Relaxed structures: Pnma Cs2S(100) on Fm-3m CaO(100)

2 cells of Cs2S(100) on 10 of CaO(100), with [010] along [01-2]; the film is strained by +2.9% and +0.1% in the plane and −1.6% along its normal. The learned potential PET-MAD placed the film on the substrate, for up to three pairs of terminations. DFT then relaxed up to 6 Å on each side of the interface, with the rest of the substrate held and the rest of the film rigid, and the same atoms of each slab alone.

The interface (80 Ca, 40 Cs, 80 O and 20 S atoms), relaxed in r2SCAN+rVV10:
220
Lattice="3.3892 10.1675 0 -10.1675 3.3892 0 0 0 53.76" pbc="T T F"
Ca -1.694 1.692 7.364
O -6.779 3.386 7.396
O -3.39 3.386 7.396
O -0.001 3.386 7.396
Ca -8.472 5.081 7.364
Ca -5.083 5.081 7.364
Ca -1.694 5.081 7.364
O -6.779 6.775 7.396
O -3.39 6.775 7.396
O -0.001 6.775 7.396
Ca -8.472 8.47 7.364
Ca -5.083 8.47 7.364
Ca -1.694 8.47 7.364
Ca 1.696 8.47 7.364
O -6.779 10.165 7.396
O -3.39 10.165 7.396
O -0.001 10.165 7.396
O 3.389 10.165 7.396
Ca -5.083 11.859 7.364
Ca -1.694 11.859 7.364
Ca 0.001 -0.001 9.73
O -5.085 1.694 9.74
O -1.695 1.694 9.74
Ca -6.778 3.388 9.73
Ca -3.389 3.388 9.73
Ca 0.001 3.388 9.73
O -8.474 5.084 9.74
O -5.085 5.084 9.74
O -1.695 5.084 9.74
O 1.694 5.084 9.74
Ca -6.778 6.777 9.73
Ca -3.389 6.777 9.73
Ca 0.001 6.777 9.73
O -5.085 8.473 9.74
O -1.695 8.473 9.74
O 1.694 8.473 9.74
Ca -6.778 10.166 9.73
Ca -3.389 10.166 9.73
Ca 0.001 10.166 9.73
O -5.085 11.862 9.74
O 0 0 12.122
Ca -5.084 1.695 12.122
Ca -1.695 1.695 12.122
O -6.778 3.389 12.122
O -3.389 3.389 12.122
O 0 3.389 12.122
Ca -8.473 5.084 12.122
Ca -5.084 5.084 12.122
Ca -1.695 5.084 12.122
Ca 1.695 5.084 12.122
O -6.778 6.778 12.122
O -3.389 6.778 12.122
O 0 6.778 12.122
Ca -5.084 8.473 12.122
Ca -1.695 8.473 12.122
Ca 1.695 8.473 12.122
O -6.778 10.168 12.122
O -3.389 10.168 12.122
O 0 10.167 12.122
Ca -5.084 11.862 12.122
Ca 0 0 14.519
O -5.084 1.695 14.519
O -1.695 1.695 14.519
Ca -6.778 3.389 14.519
Ca -3.389 3.389 14.519
Ca 0 3.389 14.519
O -8.473 5.084 14.519
O -5.084 5.084 14.519
O -1.695 5.084 14.519
O 1.695 5.084 14.519
Ca -6.778 6.778 14.519
Ca -3.389 6.778 14.519
Ca 0 6.778 14.519
O -5.084 8.473 14.519
O -1.695 8.473 14.519
O 1.695 8.473 14.519
Ca -6.778 10.168 14.519
Ca -3.389 10.168 14.519
Ca 0 10.167 14.519
O -5.084 11.862 14.519
O 0 0 16.915
Ca -5.084 1.695 16.915
Ca -1.695 1.695 16.915
O -6.778 3.389 16.915
O -3.389 3.389 16.915
O 0 3.389 16.915
Ca -8.473 5.084 16.915
Ca -5.084 5.084 16.915
Ca -1.695 5.084 16.915
Ca 1.695 5.084 16.915
O -6.778 6.778 16.915
O -3.389 6.778 16.915
O 0 6.778 16.915
Ca -5.084 8.473 16.915
Ca -1.695 8.473 16.915
Ca 1.695 8.473 16.915
O -6.778 10.168 16.915
O -3.389 10.168 16.915
O 0 10.167 16.915
Ca -5.084 11.862 16.915
Ca 0 0 19.312
O -5.084 1.695 19.312
O -1.695 1.695 19.312
Ca -6.778 3.389 19.312
Ca -3.389 3.389 19.312
Ca 0 3.389 19.312
O -8.473 5.084 19.312
O -5.084 5.084 19.312
O -1.695 5.084 19.312
O 1.695 5.084 19.312
Ca -6.778 6.778 19.312
Ca -3.389 6.778 19.312
Ca 0 6.778 19.312
O -5.084 8.473 19.312
O -1.695 8.473 19.312
O 1.695 8.473 19.312
Ca -6.778 10.168 19.312
Ca -3.389 10.168 19.312
Ca 0 10.167 19.312
O -5.084 11.862 19.312
Ca -1.743 1.667 21.71
O -6.782 3.395 21.716
O -3.401 3.388 21.727
O -0.001 3.391 21.686
Ca -8.485 5.09 21.663
Ca -5.071 5.069 21.696
Ca -1.691 5.081 21.677
Ca 1.688 5.114 21.708
O -6.78 6.782 21.687
O -3.388 6.775 21.686
O 0.015 6.785 21.73
Ca -5.085 8.471 21.681
Ca -1.643 8.494 21.699
O -6.775 10.167 21.747
O -3.394 10.166 21.696
O -0.001 10.168 21.675
Ca -1.667 11.845 21.735
Ca -5.091 11.855 21.709
O -6.776 13.55 21.707
Ca 1.672 8.491 21.761
Ca 0.002 0.037 23.999
O -1.689 1.69 24.038
Ca -6.795 3.434 24.046
Ca -0.048 3.381 23.99
O -8.487 5.119 23.979
O -1.688 5.078 23.964
Ca -6.803 6.785 23.963
Ca -3.327 6.772 23.987
O -5.064 8.426 24.018
O -1.702 8.47 24.022
Ca -3.372 10.11 23.967
O -5.137 1.711 24.089
Ca -3.369 3.379 24.116
O -5.084 5.104 24.088
O 1.684 5.067 24.096
Ca -0.019 6.794 24.121
O -5.072 11.866 24.109
O 1.732 8.476 24.151
Ca -6.753 10.142 24.168
Ca -0.03 10.188 24.491
Cs -5.054 6.277 26.915
Cs -3.543 11.549 26.889
Cs 1.277 4.218 27.123
Cs 2.869 9.254 27.252
S -0.241 10.339 27.573
S -6.105 9.47 28.082
S -7.647 4.4 28.219
S -1.799 5.25 28.194
Cs -2.652 8.387 28.798
Cs -4.305 3.198 28.891
Cs -0.404 2.069 29.865
Cs 1.14 6.925 29.884
Cs -6.204 6.725 30.507
Cs -4.594 11.799 30.501
Cs -0.472 10.422 31.322
Cs -2.205 5.362 31.533
S 1 4.295 32.167
S 2.695 9.379 32.167
S -4.931 3.447 32.313
S -3.236 8.531 32.313
Cs -8.125 4.511 33.065
Cs -6.431 9.595 33.065
Cs -2.046 2.477 34.124
Cs -0.351 7.56 34.124
Cs -4.738 6.199 34.528
Cs -3.044 11.283 34.528
Cs 1.338 4.16 35.582
Cs 3.033 9.244 35.582
S -1.855 5.228 36.336
S -0.161 10.311 36.336
S -7.788 4.376 36.482
S -6.093 9.46 36.482
Cs -4.591 3.313 37.233
Cs -2.897 8.397 37.233
Cs -0.5 1.964 38.287
Cs 1.194 7.048 38.287
Cs -6.284 6.71 38.694
Cs -4.589 11.793 38.694
Cs -2.193 5.359 39.754
Cs -0.498 10.442 39.754
S 1 4.295 40.501
S 2.695 9.379 40.501
S -4.931 3.447 40.648
S -3.236 8.531 40.648
Cs -8.113 4.506 41.31
Cs -6.418 9.59 41.31
Cs -2.117 2.512 42.534
Cs -0.423 7.596 42.534
Cs -4.768 6.219 43.037
Cs -3.074 11.303 43.037
Cs -8.671 7.519 43.901
Cs -6.976 12.602 43.901
S -7.796 4.4 44.699
S -6.102 9.484 44.699
S -1.812 5.228 44.993
S -0.118 10.312 44.993
Cs -4.869 3.424 46.013
Cs -3.175 8.508 46.013
Cs -0.787 2.074 46.348
Cs 0.907 7.158 46.348

The strained slab of Pnma Cs2S(100) alone (40 Cs and 20 S atoms), relaxed in r2SCAN+rVV10:
60
Lattice="3.3892 10.1675 0 -10.1675 3.3892 0 0 0 33.6" pbc="T T F"
Cs -4.994 6.292 6.935
Cs -3.299 11.376 6.935
Cs 1.099 4.258 7.315
Cs 2.793 9.342 7.315
S -7.727 4.378 8.226
S -6.033 9.462 8.226
S -1.875 5.252 8.51
S -0.18 10.336 8.51
Cs -4.437 3.281 9.323
Cs -2.742 8.365 9.323
Cs -0.539 1.982 10.204
Cs 1.156 7.065 10.204
Cs -6.341 6.742 10.71
Cs -4.647 11.826 10.71
Cs -2.194 5.356 11.892
Cs -0.5 10.44 11.892
S 0.993 4.296 12.564
S 2.687 9.38 12.564
S -4.938 3.448 12.71
S -3.244 8.532 12.71
Cs -8.133 4.512 13.461
Cs -6.438 9.595 13.461
Cs -2.053 2.477 14.52
Cs -0.359 7.561 14.52
Cs -4.746 6.2 14.924
Cs -3.051 11.284 14.924
Cs 1.331 4.161 15.979
Cs 3.025 9.244 15.979
S -1.863 5.228 16.732
S -0.168 10.312 16.732
S -7.795 4.377 16.879
S -6.101 9.46 16.879
Cs -4.598 3.314 17.63
Cs -2.904 8.397 17.63
Cs -0.508 1.964 18.684
Cs 1.187 7.048 18.684
Cs -6.291 6.71 19.09
Cs -4.597 11.793 19.09
Cs -2.2 5.359 20.15
Cs -0.506 10.443 20.15
S 0.993 4.296 20.898
S 2.687 9.38 20.898
S -4.938 3.448 21.044
S -3.244 8.532 21.044
Cs -8.12 4.507 21.706
Cs -6.426 9.591 21.706
Cs -2.125 2.512 22.931
Cs -0.43 7.596 22.931
Cs -4.776 6.22 23.433
Cs -3.081 11.303 23.433
Cs -8.678 7.519 24.297
Cs -6.984 12.603 24.297
S -7.804 4.4 25.096
S -6.109 9.484 25.096
S -1.82 5.229 25.389
S -0.125 10.312 25.389
Cs -4.877 3.424 26.409
Cs -3.182 8.508 26.409
Cs -0.795 2.075 26.744
Cs 0.9 7.158 26.744

The interface (80 Ca, 40 Cs, 80 O and 20 S atoms), relaxed in r2SCAN+rVV10:
220
Lattice="3.3892 10.1675 0 -10.1675 3.3892 0 0 0 53.76" pbc="T T F"
Ca -1.694 1.692 6.791
O -6.779 3.386 6.822
O -3.39 3.386 6.822
O -0.001 3.386 6.822
Ca -8.472 5.081 6.791
Ca -5.083 5.081 6.791
Ca -1.694 5.081 6.791
O -6.779 6.775 6.822
O -3.39 6.775 6.822
O -0.001 6.775 6.822
Ca -8.472 8.47 6.791
Ca -5.083 8.47 6.791
Ca -1.694 8.47 6.791
Ca 1.696 8.47 6.791
O -6.779 10.165 6.822
O -3.39 10.165 6.822
O -0.001 10.165 6.822
O 3.389 10.165 6.822
Ca -5.083 11.859 6.791
Ca -1.694 11.859 6.791
Ca 0.001 -0.001 9.157
O -5.085 1.694 9.167
O -1.695 1.694 9.167
Ca -6.778 3.388 9.157
Ca -3.389 3.388 9.157
Ca 0.001 3.388 9.157
O -8.474 5.084 9.167
O -5.085 5.084 9.167
O -1.695 5.084 9.167
O 1.694 5.084 9.167
Ca -6.778 6.777 9.157
Ca -3.389 6.777 9.157
Ca 0.001 6.777 9.157
O -5.085 8.473 9.167
O -1.695 8.473 9.167
O 1.694 8.473 9.167
Ca -6.778 10.166 9.157
Ca -3.389 10.166 9.157
Ca 0.001 10.166 9.157
O -5.085 11.862 9.167
O 0 0 11.549
Ca -5.084 1.695 11.549
Ca -1.695 1.695 11.549
O -6.778 3.389 11.549
O -3.389 3.389 11.549
O 0 3.389 11.549
Ca -8.473 5.084 11.549
Ca -5.084 5.084 11.549
Ca -1.695 5.084 11.549
Ca 1.695 5.084 11.549
O -6.778 6.778 11.549
O -3.389 6.778 11.549
O 0 6.778 11.549
Ca -5.084 8.473 11.549
Ca -1.695 8.473 11.549
Ca 1.695 8.473 11.549
O -6.778 10.168 11.549
O -3.389 10.168 11.549
O 0 10.167 11.549
Ca -5.084 11.862 11.549
Ca 0 0 13.946
O -5.084 1.695 13.946
O -1.695 1.695 13.946
Ca -6.778 3.389 13.946
Ca -3.389 3.389 13.946
Ca 0 3.389 13.946
O -8.473 5.084 13.946
O -5.084 5.084 13.946
O -1.695 5.084 13.946
O 1.695 5.084 13.946
Ca -6.778 6.778 13.946
Ca -3.389 6.778 13.946
Ca 0 6.778 13.946
O -5.084 8.473 13.946
O -1.695 8.473 13.946
O 1.695 8.473 13.946
Ca -6.778 10.168 13.946
Ca -3.389 10.168 13.946
Ca 0 10.167 13.946
O -5.084 11.862 13.946
O 0 0 16.342
Ca -5.084 1.695 16.342
Ca -1.695 1.695 16.342
O -6.778 3.389 16.342
O -3.389 3.389 16.342
O 0 3.389 16.342
Ca -8.473 5.084 16.342
Ca -5.084 5.084 16.342
Ca -1.695 5.084 16.342
Ca 1.695 5.084 16.342
O -6.778 6.778 16.342
O -3.389 6.778 16.342
O 0 6.778 16.342
Ca -5.084 8.473 16.342
Ca -1.695 8.473 16.342
Ca 1.695 8.473 16.342
O -6.778 10.168 16.342
O -3.389 10.168 16.342
O 0 10.167 16.342
Ca -5.084 11.862 16.342
Ca 0 0 18.739
O -5.084 1.695 18.739
O -1.695 1.695 18.739
Ca -6.778 3.389 18.739
Ca -3.389 3.389 18.739
Ca 0 3.389 18.739
O -8.473 5.084 18.739
O -5.084 5.084 18.739
O -1.695 5.084 18.739
O 1.695 5.084 18.739
Ca -6.778 6.778 18.739
Ca -3.389 6.778 18.739
Ca 0 6.778 18.739
O -5.084 8.473 18.739
O -1.695 8.473 18.739
O 1.695 8.473 18.739
Ca -6.778 10.168 18.739
Ca -3.389 10.168 18.739
Ca 0 10.167 18.739
O -5.084 11.862 18.739
O -0.003 0.001 21.12
Ca -5.08 1.692 21.125
Ca -1.707 1.701 21.114
O -6.777 3.392 21.128
O -3.382 3.391 21.144
O 0.007 3.391 21.133
Ca -8.459 5.085 21.122
Ca -5.072 5.084 21.133
Ca -1.702 5.093 21.139
Ca 1.694 5.082 21.136
Ca -5.074 8.465 21.141
Ca -1.706 8.476 21.139
Ca 1.673 8.478 21.116
O -6.786 10.17 21.121
O -3.396 10.167 21.146
O 0 10.166 21.137
Ca -5.069 11.861 21.105
O -6.781 6.781 21.156
O -3.389 6.78 21.154
O 0.003 6.778 21.155
O -5.082 1.698 23.447
O -1.68 1.686 23.435
Ca -0.005 3.377 23.434
O -5.077 5.073 23.445
Ca -6.776 10.204 23.399
Ca 3.381 10.165 23.422
O -5.096 11.881 23.42
Ca -6.752 3.369 23.459
Ca -3.383 3.381 23.538
O -8.475 5.075 23.492
O -1.679 5.077 23.495
O 1.698 5.09 23.515
Ca -6.762 6.757 23.536
Ca -3.388 6.776 23.535
Ca -0.015 6.796 23.528
O -5.101 8.488 23.507
O -1.702 8.482 23.455
O 1.695 8.484 23.494
Ca -3.393 10.184 23.547
Ca -0.02 10.185 23.49
Cs -6.602 9.163 26.503
Cs -8.57 4.292 26.572
Cs -0.15 4.354 26.816
Cs 1.737 9.204 26.952
S -6.575 6.375 28.001
S -4.913 11.501 28.015
S -1.95 2.052 28.23
S -0.347 7.155 28.324
Cs -5.237 3.108 28.609
Cs -3.537 8.241 28.771
Cs -7.763 9.629 30.126
Cs -9.45 4.56 30.164
Cs -1.997 4.852 30.446
Cs -0.271 9.998 30.435
Cs -6.058 6.233 31.408
Cs -4.368 11.336 31.405
S 0.892 3.927 32.21
S 2.587 9.011 32.21
S -5.04 3.08 32.356
S -3.345 8.163 32.356
Cs -1.846 2.014 33.108
Cs -0.151 7.097 33.108
Cs -7.93 4.034 34.167
Cs -6.235 9.117 34.167
Cs -3.542 5.396 34.571
Cs -1.848 10.48 34.571
Cs 0.541 4.022 35.626
Cs 2.235 9.106 35.626
S -6.432 6.349 36.379
S -4.737 11.432 36.379
S -2.197 2.108 36.525
S -0.502 7.192 36.525
Cs -5.392 3.176 37.276
Cs -3.697 8.26 37.276
Cs -9.474 4.551 38.33
Cs -7.779 9.634 38.33
Cs -2 4.877 38.737
Cs -0.305 9.961 38.737
Cs -6.083 6.251 39.797
Cs -4.389 11.335 39.797
S 0.892 3.927 40.544
S 2.587 9.011 40.544
S -5.04 3.08 40.691
S -3.345 8.163 40.691
Cs -1.871 2.021 41.518
Cs -0.177 7.105 41.518
Cs -7.929 4.044 42.393
Cs -6.235 9.128 42.393
Cs -3.503 5.394 42.896
Cs -1.809 10.477 42.896
Cs 0.681 3.994 44.099
Cs 2.375 9.077 44.099
S -6.32 6.333 44.489
S -4.625 11.417 44.489
S -2.445 2.2 44.986
S -0.75 7.283 44.986
Cs -5.948 3.387 45.911
Cs -4.254 8.471 45.911
Cs -1.997 4.883 46.865
Cs -0.302 9.966 46.865

The strained slab of Pnma Cs2S(100) alone (40 Cs and 20 S atoms), relaxed in r2SCAN+rVV10:
60
Lattice="3.3892 10.1675 0 -10.1675 3.3892 0 0 0 34.56" pbc="T T F"
Cs -7.984 4.063 6.963
Cs -6.29 9.147 6.963
Cs 0.03 4.221 7.922
Cs 1.724 9.305 7.922
S -6.705 6.46 8.758
S -5.011 11.544 8.758
S -2.106 2.109 9.217
S -0.412 7.193 9.217
Cs -5.274 3.162 9.66
Cs -3.579 8.246 9.66
Cs -9.472 4.565 10.866
Cs -7.777 9.649 10.866
Cs -2.018 4.904 11.345
Cs -0.323 9.988 11.345
Cs -6.116 6.268 12.224
Cs -4.422 11.352 12.224
S 0.874 3.941 13.039
S 2.568 9.024 13.039
S -5.058 3.093 13.185
S -3.364 8.177 13.185
Cs -1.864 2.027 13.936
Cs -0.17 7.111 13.936
Cs -7.949 4.047 14.995
Cs -6.254 9.131 14.995
Cs -3.561 5.41 15.399
Cs -1.866 10.494 15.399
Cs 0.522 4.035 16.454
Cs 2.216 9.119 16.454
S -6.451 6.362 17.207
S -4.756 11.446 17.207
S -2.215 2.122 17.354
S -0.521 7.206 17.354
Cs -5.411 3.189 18.105
Cs -3.716 8.273 18.105
Cs -9.493 4.564 19.159
Cs -7.798 9.648 19.159
Cs -2.018 4.891 19.565
Cs -0.324 9.974 19.565
Cs -6.102 6.264 20.625
Cs -4.407 11.348 20.625
S 0.874 3.941 21.373
S 2.568 9.024 21.373
S -5.058 3.093 21.519
S -3.364 8.177 21.519
Cs -1.89 2.034 22.346
Cs -0.195 7.118 22.346
Cs -7.948 4.058 23.221
Cs -6.254 9.141 23.221
Cs -3.522 5.407 23.724
Cs -1.827 10.491 23.724
Cs 0.662 4.007 24.928
Cs 2.357 9.091 24.928
S -6.338 6.346 25.317
S -4.644 11.43 25.317
S -2.463 2.213 25.815
S -0.769 7.297 25.815
Cs -5.967 3.401 26.739
Cs -4.272 8.484 26.739
Cs -2.015 4.896 27.693
Cs -0.321 9.98 27.693
